Relaxed structures from a DFT study of Si on Ga's site at the perfect basal screw dislocation in GaN (P63mc)

They can include metastable forms and reference structures, such as a clean host or a free molecule. Learned potentials proposed many of the starting structures, and made any amorphous part.

The defect in the dipole's cell (Ga287N288Si, net moment 1 μB), relaxed in r2SCAN:
576
Lattice="16.6421 -15.5336 1.5917 16.5744 15.5336 -1.592 0 0 12.7345" pbc="T T T"
Ga 10.365 8.08 -0.617
N 12.207 7.451 -0.469
Ga 21.45 8.056 -0.544
N 21.446 10.016 -0.514
Ga 12.206 10.67 -0.483
N 21.438 4.827 -0.424
Ga 12.22 5.501 -0.408
N 17.737 7.455 -0.413
Ga 15.897 8.09 -0.398
N 15.898 10.041 -0.404
Ga 17.739 10.674 -0.404
N 15.901 4.865 -0.303
Ga 17.738 5.505 -0.315
N 17.732 12.625 -0.332
Ga 15.893 13.263 -0.306
N 12.201 2.265 -0.17
N 23.009 2.059 -0.107
N 17.686 2.268 -0.08
Ga 15.87 2.915 -0.115
Ga 21.347 2.859 -0.126
N 15.908 -0.322 0.162
Ga 12.237 0.32 0.19
Ga 17.737 0.32 0.158
N 3.863 2.268 0.202
Ga 29.736 2.911 0.154
Ga 15.924 -2.27 0.315
N 21.38 -0.396 0.288
N 26.006 2.25 0.303
N 12.244 -2.914 0.389
N 17.758 -2.914 0.354
N 10.425 -0.322 0.378
Ga 10.411 -2.265 0.525
Ga 21.431 -2.315 0.469
Ga 23.191 0.279 0.469
N 10.407 -5.496 0.628
Ga 7.611 2.901 0.564
N 7.615 4.85 0.617
Ga 26.062 5.498 0.571
Ga 23.303 -4.868 0.689
N 23.283 -2.922 0.692
Ga 24.202 8.054 0.821
Ga 6.702 -4.854 0.912
N 6.69 -2.901 0.949
N 24.242 4.833 0.898
N 27.011 -5.504 0.953
Ga 24.221 2.885 0.952
Ga 9.445 5.488 0.973
N 9.433 7.439 0.962
Ga 27.01 -2.271 1.072
N 20.508 7.44 1.065
Ga 13.134 8.087 1.13
N 13.136 10.036 1.113
Ga 20.509 10.664 1.094
N 28.848 -2.915 1.202
Ga 4.854 -2.277 1.163
N 27.021 -0.324 1.213
N 13.145 4.861 1.209
Ga 20.508 5.487 1.176
N 14.974 7.454 1.195
Ga 18.667 8.084 1.169
N 18.667 10.036 1.177
Ga 14.974 10.674 1.19
Ga 6.644 0.347 1.308
N 9.393 2.249 1.252
N 18.662 4.866 1.281
Ga 14.981 5.504 1.276
N 14.973 12.624 1.272
Ga 18.659 13.26 1.266
N 4.838 -0.326 1.381
N 32.533 -0.32 1.438
Ga 28.836 0.317 1.397
Ga 13.127 2.914 1.416
Ga 1.148 0.322 1.468
N 20.39 2.25 1.506
N 14.954 2.272 1.494
Ga 18.604 2.912 1.495
N 14.995 -13.264 1.698
Ga 18.684 -12.617 1.74
Ga 14.991 0.322 1.736
N 28.817 2.265 1.739
N 13.166 -0.321 1.799
N 18.649 -0.333 1.781
Ga 20.476 0.316 1.819
Ga 4.797 2.922 1.835
N 13.184 -10.674 1.948
N 18.702 -10.667 1.903
Ga 15.021 -10.032 1.899
N 15.004 -2.909 1.921
Ga 18.679 -2.277 1.942
Ga 26.99 2.911 1.889
Ga 20.538 -10.027 2
N 15.012 -8.082 1.982
Ga 13.175 -7.442 2.038
Ga 18.696 -7.445 2.012
N 18.691 -5.499 2.013
Ga 15.011 -4.857 1.994
Ga 13.168 -2.268 1.957
Ga 9.444 0.321 1.96
N 6.59 2.237 2.023
N 20.535 -8.08 2.107
N 13.172 -5.495 2.062
Ga 20.533 -4.871 2.101
N 20.512 -2.928 2.068
N 24.279 -0.347 2.135
N 27.006 4.859 2.119
N 9.475 -8.087 2.191
Ga 9.47 -4.859 2.232
N 9.461 -2.908 2.155
Ga 6.666 5.486 2.199
Ga 24.237 -7.455 2.318
N 24.242 -5.503 2.301
Ga 24.24 -2.279 2.292
N 23.275 7.431 2.442
N 7.634 -5.517 2.472
Ga 26.08 -4.866 2.533
Ga 7.639 -2.257 2.53
Ga 23.273 5.472 2.509
N 26.073 -2.919 2.626
N 10.389 4.851 2.607
Ga 10.366 8.081 2.569
Ga 21.435 8.078 2.642
N 7.685 -0.316 2.748
N 12.208 7.451 2.716
N 21.439 10.033 2.671
Ga 12.208 10.669 2.701
N 3.922 -2.914 2.751
Ga 29.776 -2.273 2.817
Ga 26.042 0.316 2.813
Ga 10.376 2.909 2.845
N 21.439 4.86 2.769
Ga 12.221 5.501 2.777
N 17.739 7.455 2.77
Ga 15.898 8.09 2.786
N 15.899 10.04 2.78
Ga 17.739 10.674 2.778
N 23.171 2.205 2.873
N 15.904 4.866 2.881
Ga 17.741 5.505 2.868
N 17.734 12.626 2.851
Ga 15.894 13.262 2.878
N 2.077 -0.323 3.034
N 29.784 -0.323 2.968
Ga 3.901 0.334 3.021
Ga 31.611 0.319 3.048
N 12.2 2.266 3.019
Ga 21.397 2.898 3.006
N 17.698 2.271 3.113
Ga 15.878 2.916 3.073
N 17.761 -13.265 3.306
Ga 15.933 -12.621 3.302
N 15.912 -0.319 3.349
Ga 17.742 0.325 3.345
Ga 29.771 2.916 3.326
Ga 12.237 0.321 3.376
N 3.862 2.269 3.384
N 15.946 -10.672 3.474
Ga 17.78 -10.028 3.5
N 17.76 -2.908 3.542
Ga 15.924 -2.267 3.5
N 21.432 -0.334 3.459
N 26.027 2.261 3.478
N 21.467 -10.662 3.592
Ga 12.263 -10.026 3.563
N 12.247 -8.076 3.634
N 17.774 -8.08 3.596
Ga 15.937 -7.441 3.574
N 15.933 -5.493 3.587
Ga 17.772 -4.856 3.597
N 12.245 -2.911 3.574
Ga 21.454 -2.278 3.649
N 10.425 -0.321 3.561
Ga 23.241 0.349 3.57
Ga 21.467 -7.447 3.715
N 21.469 -5.498 3.708
Ga 12.247 -4.856 3.658
Ga 10.411 -2.264 3.705
Ga 7.61 2.902 3.749
Ga 26.07 5.518 3.746
Ga 10.407 -7.437 3.769
N 10.407 -5.489 3.81
N 7.615 4.851 3.801
N 23.304 -8.096 3.888
Ga 23.307 -4.854 3.872
N 23.293 -2.903 3.873
Ga 24.21 8.107 4.003
N 27.012 -5.502 4.139
Ga 6.701 -4.853 4.087
N 6.69 -2.898 4.129
N 24.245 4.877 4.09
N 9.432 7.443 4.147
Ga 27.017 -2.271 4.249
Ga 24.257 2.932 4.181
Ga 9.444 5.491 4.157
Ga 4.853 -2.276 4.343
N 20.501 7.457 4.252
Ga 13.135 8.088 4.315
N 13.135 10.038 4.3
Ga 20.503 10.678 4.278
N 28.852 -2.917 4.385
N 27.041 -0.323 4.386
N 9.391 2.249 4.437
N 13.148 4.863 4.394
Ga 20.501 5.505 4.361
N 14.976 7.455 4.38
Ga 18.661 8.091 4.353
N 18.664 10.042 4.362
Ga 14.974 10.674 4.374
Ga 6.643 0.348 4.492
N 18.667 4.868 4.466
Ga 14.985 5.504 4.461
N 14.972 12.624 4.456
Ga 18.656 13.263 4.451
N 4.837 -0.325 4.564
N 32.536 -0.321 4.625
Ga 28.857 0.317 4.572
Ga 13.133 2.915 4.602
Ga 1.15 0.323 4.652
N 14.962 2.274 4.681
N 20.473 2.277 4.667
Ga 18.651 2.915 4.667
N 15.021 -13.266 4.879
Ga 18.684 -12.616 4.922
Ga 14.995 0.326 4.922
N 28.864 2.265 4.906
N 13.17 -0.317 4.984
N 18.682 -0.317 4.96
Ga 20.511 0.34 5.003
Ga 4.795 2.922 5.018
Ga 27.06 2.934 5.017
N 13.198 -10.669 5.124
N 18.703 -10.666 5.085
Ga 15.03 -10.027 5.079
N 15.006 -2.905 5.106
Ga 13.17 -2.264 5.14
Ga 18.691 -2.266 5.123
Ga 9.443 0.321 5.144
Ga 20.539 -10.024 5.182
N 15.016 -8.078 5.165
Ga 13.181 -7.435 5.216
Ga 18.699 -7.439 5.195
N 13.174 -5.489 5.244
N 18.699 -5.49 5.196
Ga 15.013 -4.853 5.177
N 20.528 -2.902 5.244
N 6.588 2.238 5.207
N 20.536 -8.077 5.29
Ga 20.54 -4.853 5.282
N 9.464 -2.894 5.337
N 24.288 -0.297 5.305
N 27.032 4.881 5.283
N 9.475 -8.066 5.374
Ga 9.476 -4.84 5.413
Ga 6.665 5.488 5.382
Ga 24.236 -7.449 5.502
N 24.242 -5.494 5.483
Ga 24.244 -2.244 5.467
Ga 23.26 5.561 5.648
N 23.265 7.501 5.613
N 7.64 -5.478 5.657
Ga 26.078 -4.855 5.715
Ga 7.638 -2.256 5.713
N 26.071 -2.904 5.804
N 10.389 4.852 5.789
Ga 10.364 8.088 5.752
Ga 21.423 8.107 5.825
N 3.92 -2.904 5.935
N 7.684 -0.314 5.932
N 12.205 7.455 5.9
N 21.433 10.055 5.856
Ga 12.205 10.674 5.885
Ga 29.775 -2.274 6.002
Ga 26.068 0.337 5.965
N 23.226 2.265 6.027
Ga 10.376 2.909 6.027
N 21.448 4.893 5.953
Ga 12.22 5.504 5.96
N 17.74 7.456 5.956
Ga 15.899 8.091 5.971
N 15.899 10.041 5.965
Ga 17.738 10.678 5.963
N 17.732 12.629 6.036
N 15.911 4.866 6.067
Ga 17.748 5.504 6.054
Ga 15.892 13.264 6.064
N 2.075 -0.32 6.221
N 29.781 -0.323 6.157
Ga 3.9 0.335 6.205
Ga 31.611 0.318 6.234
N 12.199 2.267 6.2
Ga 21.434 2.94 6.201
N 17.736 2.276 6.288
Ga 15.901 2.915 6.253
N 17.766 -13.265 6.491
Ga 15.94 -12.62 6.488
N 15.929 -0.314 6.53
Ga 17.762 0.328 6.527
Ga 29.779 2.916 6.513
N 21.463 -0.304 6.644
Ga 12.237 0.323 6.559
N 3.861 2.269 6.569
N 26.121 2.281 6.584
N 15.949 -10.67 6.658
Ga 12.285 -10.014 6.736
Ga 17.783 -10.026 6.683
N 17.767 -2.901 6.721
Ga 15.931 -2.263 6.682
N 10.425 -0.318 6.746
N 21.466 -10.661 6.775
N 12.257 -8.066 6.815
N 17.776 -8.078 6.777
Ga 15.94 -7.438 6.757
N 15.936 -5.49 6.77
Ga 17.776 -4.851 6.779
Ga 12.253 -4.849 6.841
N 12.247 -2.906 6.757
Ga 21.465 -2.257 6.832
Ga 23.275 0.391 6.771
Ga 10.422 -7.414 6.942
Ga 21.469 -7.442 6.896
N 21.474 -5.49 6.887
Ga 10.413 -2.26 6.891
Ga 7.609 2.903 6.931
Ga 26.115 5.573 6.9
N 10.412 -5.472 6.99
N 7.614 4.851 6.983
N 23.304 -8.093 7.07
Ga 23.31 -4.84 7.053
N 23.302 -2.881 7.05
Ga 24.428 3.101 7.183
N 24.267 5.032 7.18
Ga 24.216 8.106 7.189
N 27.008 -5.492 7.322
Ga 6.7 -4.843 7.276
N 6.689 -2.89 7.315
Ga 9.444 5.491 7.34
N 9.431 7.444 7.328
Ga 27.008 -2.264 7.431
N 20.505 7.462 7.439
Ga 4.852 -2.273 7.528
Ga 13.133 8.091 7.498
Ga 18.662 8.093 7.539
N 13.133 10.042 7.483
N 18.664 10.044 7.547
Ga 20.502 10.683 7.467
N 28.844 -2.909 7.57
N 27.02 -0.308 7.568
N 9.39 2.251 7.62
N 13.148 4.863 7.575
Ga 14.983 5.505 7.641
Ga 20.51 5.51 7.552
N 14.974 7.456 7.563
Ga 14.972 10.676 7.558
N 14.966 12.627 7.641
Ga 18.656 13.265 7.636
N 4.836 -0.323 7.748
Ga 6.643 0.349 7.675
N 18.679 4.867 7.654
N 32.531 -0.32 7.814
Ga 1.146 0.324 7.838
Ga 28.849 0.312 7.76
Ga 13.134 2.916 7.78
N 14.964 2.273 7.851
N 20.522 2.283 7.865
Ga 18.675 2.913 7.856
N 15.025 -13.267 8.067
Ga 18.683 -12.616 8.108
N 18.698 -0.312 8.144
Ga 14.998 0.325 8.1
N 28.862 2.26 8.099
N 13.172 -0.317 8.165
Ga 20.536 0.334 8.203
Ga 4.795 2.922 8.202
Ga 27.073 2.926 8.183
N 13.202 -10.67 8.306
N 18.702 -10.666 8.27
Ga 15.035 -10.027 8.263
N 15.018 -8.078 8.348
N 15.007 -2.905 8.286
Ga 13.172 -2.263 8.324
Ga 18.695 -2.264 8.306
Ga 9.443 0.322 8.329
Ga 20.538 -10.024 8.365
Ga 13.183 -7.432 8.402
Ga 18.699 -7.44 8.378
N 13.175 -5.488 8.428
N 18.699 -5.492 8.378
Ga 15.015 -4.852 8.36
N 20.53 -2.906 8.416
N 6.588 2.238 8.39
N 27.035 4.868 8.448
N 20.536 -8.077 8.47
Ga 20.54 -4.855 8.461
N 9.464 -2.896 8.522
N 24.237 -0.254 8.535
N 9.497 -8.028 8.551
Ga 9.478 -4.842 8.6
Ga 6.665 5.486 8.565
Ga 24.236 -7.448 8.683
N 24.241 -5.493 8.662
Ga 24.224 -2.226 8.659
N 7.64 -5.478 8.846
Ga 23.276 5.542 8.811
N 23.276 7.471 8.808
Ga 26.072 -4.845 8.899
Ga 7.639 -2.255 8.899
Ga 10.364 8.086 8.932
N 26.058 -2.886 8.988
N 10.389 4.852 8.971
Ga 21.429 8.098 9.014
N 21.438 10.046 9.04
N 3.92 -2.901 9.122
N 7.684 -0.313 9.117
N 21.468 4.872 9.14
Ga 12.22 5.503 9.142
N 12.205 7.454 9.082
N 17.738 7.456 9.138
N 15.898 10.042 9.148
Ga 12.202 10.677 9.068
Ga 17.738 10.677 9.148
Ga 29.769 -2.27 9.189
Ga 26.029 0.301 9.154
Ga 10.377 2.909 9.209
N 15.906 4.866 9.247
Ga 17.743 5.505 9.235
Ga 15.898 8.091 9.154
N 17.731 12.628 9.22
Ga 15.891 13.264 9.247
N 29.768 -0.319 9.348
N 2.075 -0.319 9.405
Ga 3.9 0.335 9.39
Ga 31.6 0.319 9.422
N 12.201 2.266 9.38
Ga 15.889 2.915 9.427
N 17.715 2.272 9.453
Ga 21.374 2.922 9.481
N 17.761 -13.264 9.678
Ga 15.933 -12.621 9.681
N 15.922 -0.317 9.709
Ga 12.238 0.322 9.741
Ga 17.755 0.325 9.705
Ga 29.752 2.916 9.72
Si 24.461 3.083 9.685
N 15.945 -10.671 9.846
N 23.086 2.176 9.776
N 3.861 2.269 9.754
N 26.022 2.309 9.793
Ga 12.293 -10.018 9.92
Ga 17.781 -10.029 9.868
Ga 15.938 -7.441 9.943
N 12.247 -2.908 9.94
N 17.764 -2.908 9.898
Ga 15.929 -2.266 9.864
N 10.426 -0.32 9.929
N 21.438 -0.346 9.851
N 21.466 -10.662 9.959
N 12.257 -8.071 10
N 17.774 -8.081 9.959
N 15.934 -5.493 9.953
Ga 12.253 -4.851 10.027
Ga 17.774 -4.856 9.96
Ga 21.447 -2.284 10.023
Ga 10.423 -7.417 10.137
Ga 21.467 -7.448 10.078
N 21.469 -5.499 10.067
Ga 10.413 -2.262 10.076
Ga 23.256 0.31 10.124
Ga 7.61 2.902 10.114
Ga 26.125 5.523 10.081
N 10.412 -5.477 10.182
Ga 23.306 -4.852 10.234
N 23.293 -2.899 10.233
N 7.615 4.85 10.167
N 23.304 -8.095 10.251
N 24.315 4.734 10.3
Ga 24.212 8.083 10.387
N 27.007 -5.495 10.499
Ga 6.703 -4.848 10.464
N 6.69 -2.895 10.501
Ga 9.445 5.49 10.523
N 9.432 7.442 10.511
Ga 26.998 -2.253 10.622
N 20.502 7.449 10.618
Ga 4.853 -2.275 10.715
Ga 20.505 5.5 10.735
N 14.973 7.455 10.745
Ga 13.133 8.09 10.68
Ga 18.662 8.088 10.723
N 13.133 10.04 10.663
N 18.666 10.04 10.73
Ga 14.971 10.676 10.741
Ga 20.507 10.669 10.653
N 28.836 -2.905 10.754
N 26.993 -0.29 10.756
N 9.392 2.249 10.802
N 13.146 4.862 10.758
N 18.664 4.868 10.832
Ga 14.981 5.504 10.824
N 14.966 12.627 10.823
Ga 18.658 13.261 10.819
N 4.837 -0.325 10.932
Ga 6.643 0.348 10.859
Ga 28.822 0.327 10.948
N 32.53 -0.32 10.995
Ga 1.145 0.323 11.022
N 20.389 2.25 11.049
N 14.96 2.272 11.033
Ga 13.131 2.914 10.962
Ga 18.604 2.914 11.045
N 15.005 -13.265 11.258
Ga 18.682 -12.617 11.293
N 13.169 -0.319 11.348
N 18.655 -0.333 11.328
Ga 14.995 0.323 11.282
N 28.78 2.277 11.283
Ga 20.484 0.311 11.382
Ga 4.796 2.921 11.386
N 13.189 -10.67 11.5
N 18.701 -10.667 11.455
Ga 15.027 -10.03 11.452
Ga 20.537 -10.027 11.55
N 15.015 -8.081 11.533
Ga 15.013 -4.856 11.544
N 15.006 -2.908 11.469
Ga 13.17 -2.266 11.508
Ga 18.682 -2.279 11.491
Ga 9.443 0.321 11.512
Ga 26.947 2.929 11.471
Ga 13.18 -7.439 11.59
Ga 18.695 -7.447 11.562
N 13.174 -5.494 11.613
N 18.69 -5.501 11.562
Ga 20.532 -4.876 11.644
N 20.512 -2.935 11.6
N 6.59 2.237 11.574
N 9.481 -8.079 11.734
N 20.535 -8.08 11.654
N 9.462 -2.902 11.707
N 24.264 -0.361 11.732
N 26.996 4.869 11.665
Ga 6.666 5.485 11.749
N 24.24 -5.499 11.847
Ga 9.475 -4.849 11.788
Ga 24.236 -7.453 11.866
Ga 24.235 -2.289 11.855
N 7.639 -5.5 12.032
Ga 23.282 5.374 12.037
N 23.29 7.359 11.971
Ga 26.079 -4.862 12.084
Ga 7.639 -2.256 12.083
N 26.072 -2.914 12.177
N 10.389 4.851 12.155
N 3.922 -2.911 12.306
N 7.684 -0.315 12.301
Ga 29.768 -2.268 12.369
Ga 26.01 0.322 12.384
Ga 10.377 2.908 12.393
N 29.767 -0.316 12.52
N 2.077 -0.322 12.586
Ga 3.901 0.334 12.573
Ga 31.599 0.32 12.601
N 17.759 -13.264 12.862
Ga 15.93 -12.622 12.863
N 15.943 -10.672 13.031
N 21.466 -10.662 13.143
Ga 12.266 -10.029 13.117
Ga 17.779 -10.03 13.053
N 17.773 -8.083 13.146
Ga 15.936 -7.444 13.128
N 15.931 -5.496 13.138
Ga 17.771 -4.861 13.146
N 12.247 -8.08 13.184
Ga 12.247 -4.859 13.21
Ga 21.465 -7.453 13.264
Ga 10.409 -7.443 13.326
N 21.463 -5.504 13.256
N 23.304 -8.097 13.437
